Relaxed structures from a DFT study of Co substituting for Si at the (011) twin boundary in C54 TiSi2

They can include metastable forms and reference structures, such as a clean host or a free molecule. Learned potentials proposed many of the starting structures, and made any amorphous part.

A slab (128 Si and 64 Ti atoms), relaxed in r2SCAN with the first 40 atoms held:
192
Lattice="9.5577 5.9227 0 -9.5577 5.9227 0 0 0 36.36" pbc="T T F"
Si 0.636 0.672 14.702
Si -5.349 3.63 14.705
Si -0.57 3.63 14.705
Si 4.209 3.63 14.705
Si -4.143 6.595 14.702
Si 0.636 6.595 14.702
Si 5.415 6.595 14.702
Si -0.57 9.553 14.705
Si -2.964 2.669 15.547
Si 1.815 2.669 15.547
Si -6.527 5.633 15.548
Si -1.748 5.633 15.548
Si 3.031 5.633 15.548
Si 7.81 5.633 15.548
Si -2.964 8.592 15.547
Si 1.815 8.592 15.547
Ti -0.604 1.732 16.701
Ti -4.108 4.691 16.7
Ti 0.671 4.692 16.7
Ti 5.45 4.691 16.7
Ti -5.383 7.656 16.701
Ti -0.604 7.655 16.701
Ti 4.175 7.655 16.701
Ti 0.671 10.614 16.7
Si -2.963 2.673 17.856
Si 1.816 2.673 17.856
Si -6.526 5.635 17.856
Si -1.747 5.635 17.856
Si 3.032 5.635 17.856
Si 7.811 5.635 17.856
Si -2.963 8.596 17.856
Si 1.816 8.596 17.856
Si 0.637 0.671 18.694
Si -5.348 3.632 18.695
Si -0.569 3.632 18.695
Si 4.21 3.632 18.695
Si -4.142 6.594 18.694
Si 0.637 6.594 18.694
Si 5.416 6.594 18.694
Si -0.569 9.555 18.695
Si 4.712 3.027 6.528
Si -0.693 3.383 6.516
Si 4.654 8.937 6.517
Si 0.737 1.507 6.573
Si -0.305 5.694 6.629
Si 0.009 8.83 6.575
Si -0.485 11.227 6.817
Si -5.357 5.292 6.923
Si 4.126 5.305 6.899
Ti 1.76 4.243 7.675
Ti -2.922 4.33 7.732
Ti 2.955 7.335 7.735
Ti 1.845 10.22 7.731
Ti -1.712 1.363 7.819
Ti 6.627 4.351 7.76
Ti -6.529 7.312 7.766
Ti -1.773 7.35 7.799
Si -4.1 6.344 8.744
Si 5.424 6.355 8.707
Si -5.342 3.378 8.806
Si 4.219 3.398 8.803
Si -8.877 6.343 8.752
Si 0.631 6.306 8.76
Si -0.553 9.31 8.828
Si -0.607 3.409 8.874
Si -2.99 2.437 9.714
Si 1.837 2.43 9.745
Si -6.496 5.357 9.727
Si -1.754 5.385 9.738
Si 3.03 5.363 9.667
Si 1.82 8.337 9.727
Si -2.973 8.387 9.729
Si 7.831 5.357 9.757
Ti -0.563 1.487 10.706
Ti -4.136 4.466 10.732
Ti 0.65 4.467 10.726
Ti 5.417 4.485 10.718
Ti -5.341 7.404 10.709
Ti -0.568 7.411 10.716
Ti 4.213 7.388 10.699
Ti 0.655 10.372 10.745
Si -1.764 3.531 11.675
Si 3.029 3.534 11.683
Si -7.723 6.496 11.675
Si -2.954 6.507 11.674
Si 1.832 6.505 11.666
Si 6.609 6.508 11.674
Si 3.03 9.442 11.684
Si -1.759 9.452 11.69
Si 0.625 2.518 12.717
Si -5.337 5.477 12.724
Si -0.557 5.478 12.722
Si 4.224 5.481 12.722
Si -4.158 8.447 12.717
Si 0.625 8.43 12.729
Si 5.398 8.437 12.72
Si -0.556 11.402 12.725
Ti -1.747 1.594 13.669
Ti -2.966 4.554 13.671
Ti 1.814 4.553 13.67
Ti 6.592 4.554 13.675
Ti -6.526 7.517 13.672
Ti -1.748 7.514 13.671
Ti 3.032 7.515 13.67
Ti 1.814 10.474 13.669
Ti -1.745 1.595 19.729
Ti -2.966 4.558 19.727
Ti 1.813 4.555 19.727
Ti 6.591 4.555 19.727
Ti -6.522 7.518 19.729
Ti -1.745 7.518 19.728
Ti 3.034 7.52 19.731
Ti 1.813 10.479 19.73
Si 0.624 2.528 20.681
Si -5.332 5.488 20.681
Si -0.555 5.491 20.683
Si 4.224 5.488 20.681
Si -4.155 8.447 20.682
Si 0.621 8.45 20.682
Si 5.404 8.453 20.683
Si -0.558 11.411 20.679
Si -1.755 3.544 21.723
Si 3.024 3.538 21.726
Si -7.734 6.496 21.721
Si -2.954 6.501 21.726
Si 1.823 6.506 21.728
Si 6.597 6.496 21.721
Si -1.756 9.46 21.725
Si 3.022 9.469 21.729
Ti -0.566 1.494 22.672
Ti -4.156 4.467 22.687
Ti 0.632 4.466 22.68
Ti 5.408 4.451 22.678
Ti -5.34 7.417 22.683
Ti -0.561 7.418 22.685
Ti 4.213 7.421 22.671
Ti 0.627 10.38 22.671
Si -2.966 2.427 23.628
Si 1.827 2.419 23.639
Si -1.755 5.38 23.638
Si 3.026 5.377 23.635
Si 7.803 5.377 23.634
Si -2.954 8.335 23.638
Si 1.822 8.346 23.637
Si -6.548 5.387 23.651
Si 0.638 0.451 24.65
Si -5.356 3.432 24.664
Si -0.539 3.427 24.671
Si 4.226 3.421 24.686
Si -4.158 6.386 24.694
Si 0.636 6.379 24.678
Si 5.397 6.372 24.658
Si -0.553 9.347 24.676
Ti -1.744 1.415 25.598
Ti 1.837 4.331 25.644
Ti 6.602 4.36 25.648
Ti -6.519 7.313 25.645
Ti -1.74 7.324 25.633
Ti 3.015 7.343 25.643
Ti -2.954 4.356 25.655
Ti 1.836 10.301 25.703
Si 0.655 2.293 26.582
Si -0.557 5.297 26.648
Si 4.177 5.288 26.612
Si -4.119 8.245 26.644
Si 5.381 8.223 26.556
Si -0.57 11.242 26.589
Si 0.645 8.26 26.673
Si -5.347 5.32 26.761
Si -2.931 6.243 27.539
Si 1.778 6.243 27.52
Si 6.584 6.312 27.466
Si -1.655 3.312 27.556
Si 3.053 3.278 27.643
Si -1.725 9.251 27.643
Si -7.737 6.333 27.658
Si 3.07 9.259 27.691
Ti -3.95 4.088 28.528
Ti 0.679 4.153 28.535
Ti 4.114 7.156 28.537
Ti -0.603 1.298 28.571
Ti 5.446 4.343 28.571
Ti -0.587 7.18 28.639
Ti 0.554 10.265 28.593
Ti -5.244 7.224 28.693
Si 1.954 2.037 29.493
Si 1.696 8.255 29.486
Si 7.803 4.918 29.609
Si -2.901 8.331 29.567
Si 6.402 6.801 29.749
Si 2.015 5.999 29.848
Si -2.931 6.049 29.878
